Relaxed point defects in MgAl2Te4 (I-42m)

Each is one defect in a periodic cell, named by the atoms that it adds and removes. Nearby atoms may have rearranged, and its site needn't be the most stable one. Unless it was free, the lattice is the bulk crystal's, which may come from another functional.

Mg in place of one Te atom (Al16Mg9Te31, charge +1, atomic moments summing to 0.4 μB), relaxed in r2SCAN+rVV10:
56
Lattice="-11.912 0 0 0 -11.912 0 -5.956 -5.956 12.5995" pbc="T T T"
Mg -0.098 -5.914 0.037
Mg -5.92 -0.11 0.053
Mg -11.829 -11.767 0.19
Mg -9.492 -9.511 0.87
Te -1.741 -7.537 1.508
Te -7.542 -1.739 1.54
Te -1.588 -1.588 1.541
Te -4.36 -10.327 1.573
Te -10.325 -4.352 1.568
Te -4.36 -4.352 1.642
Te -7.555 -7.56 1.657
Al -11.88 -9.03 2.793
Al -8.96 -11.868 2.881
Al -2.988 -11.945 3.163
Al -5.913 -9.011 3.233
Al -2.98 -5.972 3.204
Al -9.019 -5.923 3.221
Al -11.926 -2.974 3.163
Al -5.978 -3.001 3.223
Te -10.534 -13.197 4.613
Te -13.202 -10.544 4.59
Te -10.629 -7.465 4.591
Te -7.396 -10.619 4.668
Te -4.61 -13.265 4.78
Te -4.612 -7.339 4.792
Te -13.238 -4.616 4.77
Te -7.361 -4.63 4.807
Mg -9.002 -14.838 6.284
Mg -14.824 -8.986 6.262
Mg -8.97 -8.962 6.274
Mg -2.986 -3.006 6.306
Te -13.309 -13.302 7.918
Te -7.329 -13.288 7.888
Te -10.589 -10.573 7.863
Te -4.566 -10.527 7.933
Te -13.297 -7.322 7.896
Te -7.345 -7.329 7.856
Te -10.576 -4.58 7.93
Te -4.609 -4.6 7.907
Al -11.944 -14.875 9.519
Al -6.014 -14.933 9.479
Al -14.879 -11.918 9.507
Al -8.96 -11.921 9.452
Al -11.921 -8.949 9.464
Al -5.989 -8.908 9.488
Al -14.953 -6.016 9.48
Al -8.933 -5.977 9.479
Te -7.624 -10.282 11.029
Te -10.274 -7.62 11.045
Te -13.569 -16.343 11.131
Te -7.578 -16.272 11.105
Te -16.323 -13.552 11.119
Te -10.297 -13.552 11.076
Te -13.563 -10.278 11.077
Te -16.298 -7.545 11.133
Mg -11.897 -11.884 12.578

Mg in place of one Te atom (Al16Mg9Te31, charge -1, atomic moments summing to 0.3 μB), relaxed in r2SCAN+rVV10:
56
Lattice="-11.912 0 0 0 -11.912 0 -5.956 -5.956 12.5995" pbc="T T T"
Mg -5.981 -5.991 0.018
Mg -0.104 -5.951 0.077
Mg -5.95 -0.104 0.071
Mg -11.567 -11.694 0.25
Mg -9.681 -9.57 0.882
Te -1.505 -1.516 1.518
Te -4.372 -10.318 1.588
Te -1.742 -7.514 1.584
Te -10.327 -4.372 1.601
Te -4.385 -4.353 1.607
Te -7.548 -1.715 1.57
Te -7.629 -7.624 1.677
Al -9.114 -11.726 2.742
Al -11.703 -8.973 2.78
Al -2.918 -11.899 3.159
Al -3.027 -5.958 3.185
Al -11.93 -2.955 3.178
Al -5.975 -2.974 3.179
Al -5.962 -9.047 3.265
Al -9.021 -5.943 3.275
Te -10.532 -13.214 4.623
Te -13.177 -10.483 4.601
Te -4.572 -13.253 4.732
Te -7.397 -10.653 4.704
Te -10.646 -7.322 4.753
Te -4.639 -7.342 4.785
Te -13.298 -4.589 4.754
Te -7.321 -4.604 4.793
Mg -9.004 -14.842 6.247
Mg -14.842 -8.996 6.233
Mg -8.955 -8.95 6.221
Mg -2.999 -14.889 6.316
Te -13.296 -13.296 7.912
Te -7.342 -13.337 7.917
Te -10.559 -10.568 7.865
Te -4.597 -10.572 7.856
Te -13.31 -7.346 7.891
Te -7.356 -7.344 7.851
Te -10.561 -4.574 7.9
Te -4.596 -4.595 7.924
Al -5.977 -8.944 9.436
Al -6.024 -14.97 9.531
Al -11.928 -14.898 9.498
Al -14.909 -11.917 9.481
Al -8.958 -11.935 9.467
Al -11.921 -8.964 9.462
Al -14.946 -6.033 9.5
Al -8.934 -5.977 9.475
Te -7.595 -10.3 11.021
Te -10.299 -7.613 11.037
Te -7.546 -16.369 11.127
Te -13.552 -16.326 11.101
Te -10.296 -13.572 11.082
Te -16.315 -13.543 11.109
Te -13.549 -10.313 11.064
Te -16.309 -7.612 11.073

Mg in place of one Te atom (Al16Mg9Te31, charge -3, atomic moments summing to 0.3 μB), loosely relaxed in r2SCAN+rVV10:
56
Lattice="-11.912 0 0 0 -11.912 0 -5.956 -5.956 12.5995" pbc="T T T"
Mg -6.06 -6.008 0.013
Mg -0.097 -5.863 0.116
Mg -5.936 -0.057 0.06
Mg -9.755 -9.55 0.531
Te -4.359 -10.284 1.607
Te -1.597 -7.545 1.638
Te -4.418 -4.359 1.557
Te -10.288 -4.322 1.631
Te -7.612 -1.542 1.596
Te -1.408 -1.49 1.557
Te -7.656 -7.663 1.69
Al -9.302 -11.472 2.766
Al -11.478 -9.118 2.842
Al -2.997 -5.953 3.12
Al -6.017 -2.921 3.088
Al -2.897 -11.897 3.153
Al -11.865 -2.923 3.248
Al -5.95 -9.032 3.301
Al -9.009 -5.932 3.286
Te -13.206 -10.495 4.642
Te -4.581 -13.259 4.686
Te -10.492 -13.183 4.7
Te -7.411 -10.628 4.717
Te -13.332 -4.557 4.74
Te -10.619 -7.282 4.791
Te -4.626 -7.269 4.768
Te -7.319 -4.535 4.757
Mg -2.968 -8.973 6.196
Mg -8.944 -8.933 6.229
Mg -3.061 -2.994 6.322
Mg -8.858 -14.716 6.351
Te -10.451 -10.65 7.85
Te -4.679 -10.543 7.772
Te -10.605 -4.495 7.805
Te -13.352 -13.25 7.869
Te -13.242 -7.434 7.851
Te -7.411 -7.291 7.854
Te -4.558 -4.652 7.96
Te -7.158 -13.615 8.236
Al -11.934 -14.84 9.44
Al -8.819 -12.036 9.446
Al -14.936 -11.805 9.418
Al -11.863 -9.063 9.422
Al -6.019 -8.934 9.398
Al -14.877 -6.088 9.436
Al -9.083 -5.969 9.433
Al -5.594 -15.496 10.267
Te -13.516 -16.315 11.02
Te -13.544 -10.277 11.021
Te -7.616 -10.274 11.018
Te -16.312 -7.641 11.005
Te -10.365 -7.632 11.004
Te -10.342 -13.535 11.071
Te -7.893 -16.483 11.23
Te -16.19 -13.278 11.171
Mg -17.6 -17.589 12.593

Al in place of one Te atom (Al17Mg8Te31, charge +1), relaxed in r2SCAN+rVV10:
56
Lattice="-11.912 0 0 0 -11.912 0 -5.956 -5.956 12.5995" pbc="T T T"
Te -1.813 -7.415 1.397
Te -4.477 -4.401 1.545
Te -4.368 -10.308 1.581
Te -10.266 -4.363 1.567
Te -7.549 -1.625 1.579
Te -1.581 -1.625 1.574
Te -7.717 -7.76 1.707
Al -9.766 -9.685 2.139
Al -12.093 -8.847 2.803
Al -2.992 -11.933 3.144
Al -2.998 -5.883 3.142
Al -8.708 -11.813 3.18
Al -9.01 -5.945 3.239
Al -5.994 -3.006 3.169
Al -11.822 -2.937 3.161
Al -5.885 -9.002 3.297
Te -13.222 -10.503 4.57
Te -10.579 -7.517 4.642
Te -4.553 -13.35 4.731
Te -10.486 -13.17 4.685
Te -13.179 -4.623 4.699
Te -4.569 -7.261 4.761
Te -7.344 -4.627 4.781
Te -7.101 -10.622 4.949
Mg -14.837 -8.957 6.246
Mg -8.978 -14.857 6.294
Mg -8.9 -9.007 6.325
Mg -14.836 -3.052 6.286
Te -10.604 -4.592 7.836
Te -13.301 -13.28 7.852
Te -7.339 -13.271 7.879
Te -10.587 -10.566 7.865
Te -4.555 -10.544 7.858
Te -13.275 -7.339 7.872
Te -7.343 -7.296 7.851
Te -4.603 -4.601 7.865
Al -11.977 -14.907 9.443
Al -5.942 -14.872 9.44
Al -5.972 -8.938 9.411
Al -14.905 -5.981 9.435
Al -8.978 -5.938 9.42
Al -14.891 -11.913 9.459
Al -8.975 -11.924 9.455
Al -11.907 -8.942 9.469
Te -7.637 -16.175 11.013
Te -10.348 -13.575 11.029
Te -7.609 -10.265 10.995
Te -16.229 -7.617 11.043
Te -10.272 -7.574 11.035
Te -13.585 -16.287 11.062
Te -16.252 -13.532 11.065
Te -13.557 -10.288 11.056
Mg -6.15 -6.088 12.351
Mg -12.025 -12.018 12.554
Mg -5.972 -11.85 12.552
Mg -11.911 -5.984 12.592

Al in place of one Te atom (Al17Mg8Te31, charge +3), relaxed in r2SCAN+rVV10:
56
Lattice="-11.912 0 0 0 -11.912 0 -5.956 -5.956 12.5995" pbc="T T T"
Mg -11.598 -11.574 0.049
Mg -0.094 -5.907 0.025
Mg -5.92 -0.092 0.037
Al -9.489 -9.468 0.151
Te -4.345 -10.327 1.529
Te -7.686 -7.681 1.524
Te -1.72 -7.582 1.524
Te -10.326 -4.336 1.521
Te -4.339 -4.327 1.483
Te -1.411 -1.404 1.509
Te -7.599 -1.701 1.554
Al -2.972 -11.93 3.119
Al -5.935 -9.017 3.123
Al -9.025 -5.934 3.118
Al -3.047 -5.904 3.131
Al -5.919 -3.061 3.141
Al -11.918 -2.956 3.115
Al -12.361 -8.551 3.516
Al -8.509 -12.364 3.58
Te -4.591 -13.302 4.694
Te -4.659 -7.318 4.679
Te -7.339 -4.666 4.696
Te -13.276 -4.59 4.688
Te -10.575 -13.267 4.798
Te -13.275 -10.581 4.789
Te -7.263 -10.516 4.827
Te -10.521 -7.319 4.781
Mg -3.078 -8.942 6.337
Mg -3 -3.016 6.291
Mg -8.973 -8.979 6.423
Mg -8.963 -3.085 6.355
Te -7.343 -13.298 7.832
Te -13.306 -7.341 7.845
Te -4.622 -4.621 7.842
Te -13.307 -13.299 7.861
Te -10.616 -10.6 7.885
Te -4.641 -10.566 7.93
Te -7.333 -7.318 7.888
Te -10.609 -4.656 7.921
Al -6.05 -14.97 9.394
Al -11.879 -14.834 9.436
Al -14.831 -11.858 9.429
Al -8.948 -11.932 9.443
Al -14.978 -6.053 9.403
Al -11.93 -8.937 9.458
Al -5.994 -8.917 9.511
Al -8.937 -5.984 9.503
Te -13.506 -16.351 11
Te -16.351 -13.487 10.988
Te -7.642 -10.292 11.038
Te -7.575 -16.252 11.078
Te -10.275 -13.568 11.061
Te -13.571 -10.263 11.066
Te -16.266 -7.56 11.098
Te -10.288 -7.63 11.057
Mg -11.937 -11.933 12.52

Al in place of one Te atom (Al17Mg8Te31, charge +2, atomic moments summing to 0.4 μB), relaxed in r2SCAN+rVV10:
56
Lattice="-11.912 0 0 0 -11.912 0 -5.956 -5.956 12.5995" pbc="T T T"
Te -1.75 -7.474 1.417
Te -4.478 -4.401 1.52
Te -10.279 -4.349 1.546
Te -7.586 -1.599 1.533
Te -4.356 -10.301 1.557
Te -1.606 -1.63 1.586
Te -7.696 -7.72 1.699
Al -9.651 -9.518 2.562
Al -12.165 -8.811 3.031
Al -3 -11.918 3.137
Al -3.012 -5.902 3.116
Al -11.863 -2.974 3.148
Al -5.991 -2.973 3.134
Al -8.778 -11.94 3.228
Al -8.955 -5.867 3.206
Al -5.861 -8.986 3.252
Te -4.583 -13.309 4.716
Te -10.546 -13.211 4.713
Te -13.244 -10.543 4.666
Te -10.496 -7.478 4.673
Te -4.582 -7.268 4.748
Te -13.212 -4.646 4.693
Te -7.311 -4.585 4.773
Te -7.196 -10.59 4.877
Mg -8.959 -14.857 6.315
Mg -14.869 -8.932 6.289
Mg -14.861 -3.034 6.269
Mg -8.887 -9.003 6.45
Te -13.293 -13.287 7.826
Te -4.58 -10.563 7.826
Te -10.593 -4.61 7.805
Te -4.6 -4.606 7.841
Te -7.326 -13.264 7.872
Te -10.595 -10.593 7.872
Te -13.258 -7.331 7.856
Te -7.304 -7.278 7.859
Al -11.96 -14.917 9.412
Al -5.938 -14.887 9.423
Al -14.902 -11.94 9.423
Al -5.951 -8.957 9.406
Al -14.888 -5.961 9.416
Al -8.982 -5.941 9.411
Al -8.955 -11.928 9.458
Al -11.916 -8.946 9.458
Te -13.57 -16.261 11.035
Te -7.64 -16.182 10.999
Te -16.242 -13.556 11.043
Te -10.327 -13.589 11.013
Te -13.577 -10.303 11.02
Te -7.596 -10.266 11.003
Te -16.195 -7.634 11.011
Te -10.273 -7.585 11.023
Mg -6.235 -6.219 12.23
Mg -11.996 -11.992 12.481
Mg -5.95 -11.874 12.523
Mg -11.907 -5.962 12.551

Al in place of one Mg atom (Al33Mg15Te64, charge +1), relaxed in r2SCAN+rVV10:
112
Lattice="11.912 11.912 0 -11.912 11.912 0 0 11.912 12.5995" pbc="T T T"
Te -1.631 4.36 1.541
Te -4.326 7.583 1.55
Te -7.547 10.278 1.539
Te -10.336 13.484 1.454
Te 7.56 13.551 1.533
Te 1.646 19.468 1.53
Te -1.562 22.258 1.466
Te 1.628 7.589 1.561
Te -1.615 10.292 1.562
Te 4.329 10.289 1.569
Te -4.317 13.536 1.563
Te 1.629 13.535 1.554
Te -7.579 16.239 1.572
Te -1.615 16.236 1.571
Te 4.339 16.245 1.558
Te -4.324 19.495 1.564
Al -0.041 2.986 3.109
Al 2.97 5.962 3.144
Al 5.946 8.93 3.145
Al -8.926 11.867 3.108
Al 8.915 11.95 3.111
Al -5.943 14.885 3.147
Al -2.98 17.852 3.146
Al 0.047 20.83 3.108
Al -5.941 8.927 3.153
Al -0.004 8.936 3.151
Al -2.975 11.903 3.152
Al 2.967 11.912 3.151
Al 0.009 14.879 3.152
Al 5.944 14.893 3.153
Al 2.98 17.85 3.152
Al 8.922 17.878 3.153
Te -1.358 7.31 4.736
Te -4.611 10.565 4.746
Te 1.345 10.56 4.744
Te -7.357 13.265 4.687
Te -1.358 13.264 4.736
Te 4.594 13.262 4.734
Te -10.569 16.478 4.697
Te 1.342 16.515 4.745
Te 7.306 16.51 4.737
Te -7.326 19.227 4.739
Te 4.585 19.232 4.725
Te -1.359 19.26 4.687
Te -4.575 22.471 4.7
Te 1.342 22.477 4.704
Te -1.361 25.176 4.696
Te -4.603 16.507 4.752
Mg -2.977 8.938 6.296
Mg 2.967 8.946 6.299
Mg -2.967 14.881 6.3
Mg 2.978 14.892 6.296
Mg 8.934 14.895 6.297
Mg -2.968 20.858 6.294
Mg 2.976 20.854 6.296
Mg 2.966 26.795 6.293
Te -7.31 16.505 7.844
Te -1.346 10.559 7.892
Te -4.554 13.266 7.909
Te 1.362 13.267 7.901
Te -1.346 16.475 7.898
Te 4.601 16.508 7.86
Te -4.586 19.229 7.858
Te 1.358 19.225 7.859
Te 7.325 19.232 7.871
Te -10.552 19.263 7.91
Te -7.341 22.47 7.898
Te -1.349 22.469 7.853
Te 4.608 22.475 7.852
Te -4.594 25.178 7.862
Te 1.359 25.179 7.86
Te -1.345 28.427 7.854
Al 5.965 14.893 9.445
Al 2.987 17.879 9.444
Al 0.001 20.847 9.445
Al 5.937 20.836 9.445
Al -2.969 23.826 9.446
Al 2.974 23.816 9.445
Al -0.01 26.791 9.446
Al -2.982 29.763 9.446
Al 0.038 14.897 9.489
Al -2.973 17.872 9.453
Al -5.948 20.842 9.452
Al 8.927 23.778 9.49
Al -8.918 23.862 9.487
Al 5.942 26.795 9.452
Al 2.981 29.764 9.451
Al -0.049 32.741 9.49
Te -4.333 16.237 11.025
Te -7.594 19.5 11.033
Te -1.633 19.503 11.035
Te 4.321 19.495 11.049
Te -4.33 22.2 11.025
Te 1.615 22.201 11.031
Te -1.632 25.448 11.044
Te 4.314 25.449 11.035
Te 1.615 28.148 11.025
Te -4.337 28.154 11.039
Te -1.583 13.49 11.145
Te 1.63 16.271 11.054
Te 7.547 22.187 11.056
Te -10.347 22.253 11.131
Te -7.564 25.463 11.064
Te -1.648 31.381 11.069
Al 0 11.915 12.593
Mg -5.955 17.872 12.596
Mg -0.001 17.901 12.595
Mg 5.955 17.869 12.596
Mg -5.925 23.828 12.596
Mg 0.002 23.827 12.596
Mg 5.926 23.828 12.598
Mg 0.001 29.754 12.598

Mg in place of one Al atom (Al31Mg17Te64, charge -1), relaxed in r2SCAN+rVV10:
112
Lattice="11.912 11.912 0 -11.912 11.912 0 0 11.912 12.5995" pbc="T T T"
Mg -0.036 5.969 0.039
Mg 5.953 5.959 0.007
Mg 5.959 11.915 0.008
Mg 0.03 23.818 0.037
Te -1.717 4.39 1.485
Te -10.193 13.483 1.476
Te -4.356 7.611 1.551
Te 1.634 7.573 1.573
Te -7.548 10.269 1.562
Te -1.606 10.298 1.568
Te 4.338 10.293 1.563
Te -4.333 13.535 1.554
Te 1.625 13.531 1.56
Te 7.582 13.51 1.575
Te -7.57 16.273 1.584
Te -1.611 16.255 1.567
Te 4.347 16.252 1.562
Te -4.329 19.489 1.558
Te 1.622 19.488 1.559
Te -1.624 22.207 1.583
Al -2.988 5.958 3.093
Al -5.956 8.934 3.149
Al -8.937 11.911 3.094
Al -2.988 11.908 3.145
Al -5.966 14.885 3.149
Al 0.003 14.888 3.15
Al 5.973 14.892 3.148
Al 2.98 17.867 3.147
Al 0.006 8.919 3.153
Al 2.977 11.905 3.154
Mg 11.908 14.886 3.151
Al -8.94 17.866 3.207
Al -2.984 17.869 3.155
Al -5.957 20.842 3.151
Al 0 20.855 3.153
Al -2.986 23.815 3.207
Te -1.386 7.315 4.714
Te -4.611 10.565 4.743
Te 1.35 10.556 4.745
Te -7.325 13.262 4.718
Te -1.366 13.27 4.728
Te 4.593 13.275 4.729
Te -4.606 16.509 4.742
Te 1.352 16.512 4.74
Te 7.305 16.527 4.726
Te -7.293 19.248 4.738
Te -1.362 19.226 4.736
Te 4.595 19.222 4.735
Te -4.639 22.444 4.748
Te 1.371 22.47 4.725
Te -10.517 16.612 4.824
Te -1.419 25.081 4.816
Mg -2.978 8.938 6.284
Mg -8.927 14.931 6.257
Mg -2.976 14.895 6.302
Mg 2.98 14.892 6.302
Mg 8.921 14.861 6.258
Mg -8.935 20.838 6.298
Mg -2.974 20.861 6.297
Mg 2.978 20.853 6.287
Te 1.385 25.198 7.849
Te -1.371 28.413 7.839
Te -1.358 10.549 7.858
Te -4.583 13.271 7.873
Te 1.365 13.28 7.881
Te -7.297 16.505 7.863
Te -1.351 16.505 7.872
Te 4.598 16.514 7.863
Te -10.561 19.224 7.865
Te -4.577 19.232 7.875
Te 1.37 19.236 7.868
Te 7.323 19.233 7.864
Te -7.321 22.465 7.866
Te -1.337 22.473 7.856
Te 4.603 22.466 7.857
Te -4.604 25.191 7.871
Al -8.931 17.863 9.436
Al -0.009 20.847 9.449
Al 5.951 20.842 9.449
Al -2.975 23.826 9.434
Al 2.979 23.831 9.442
Al -0.005 26.8 9.425
Al -2.975 29.768 9.441
Al 0.001 32.752 9.448
Al -2.966 11.91 9.459
Al -5.957 14.891 9.452
Al -0.004 14.887 9.476
Al 5.947 14.881 9.452
Al -2.971 17.866 9.467
Al 2.971 17.862 9.458
Al -5.961 20.843 9.45
Al -8.936 23.82 9.466
Te -4.337 16.232 11.033
Te -7.585 19.482 11.036
Te -1.623 19.506 11.038
Te 4.328 19.491 11.042
Te -10.308 22.192 11.028
Te -4.346 22.219 11.024
Te 1.619 22.21 11.025
Te 7.568 22.202 11.032
Te -1.624 25.45 11.029
Te 4.332 25.443 11.042
Te -7.593 25.463 11.042
Te -4.349 28.165 11.03
Te 1.608 28.159 11.019
Te -1.633 31.398 11.034
Te -1.621 13.518 11.059
Te 1.602 16.267 11.052
Mg -5.943 17.872 12.596
Mg -5.969 23.832 12.596
Mg 0 23.829 12.59
Mg 0.002 29.785 12.591
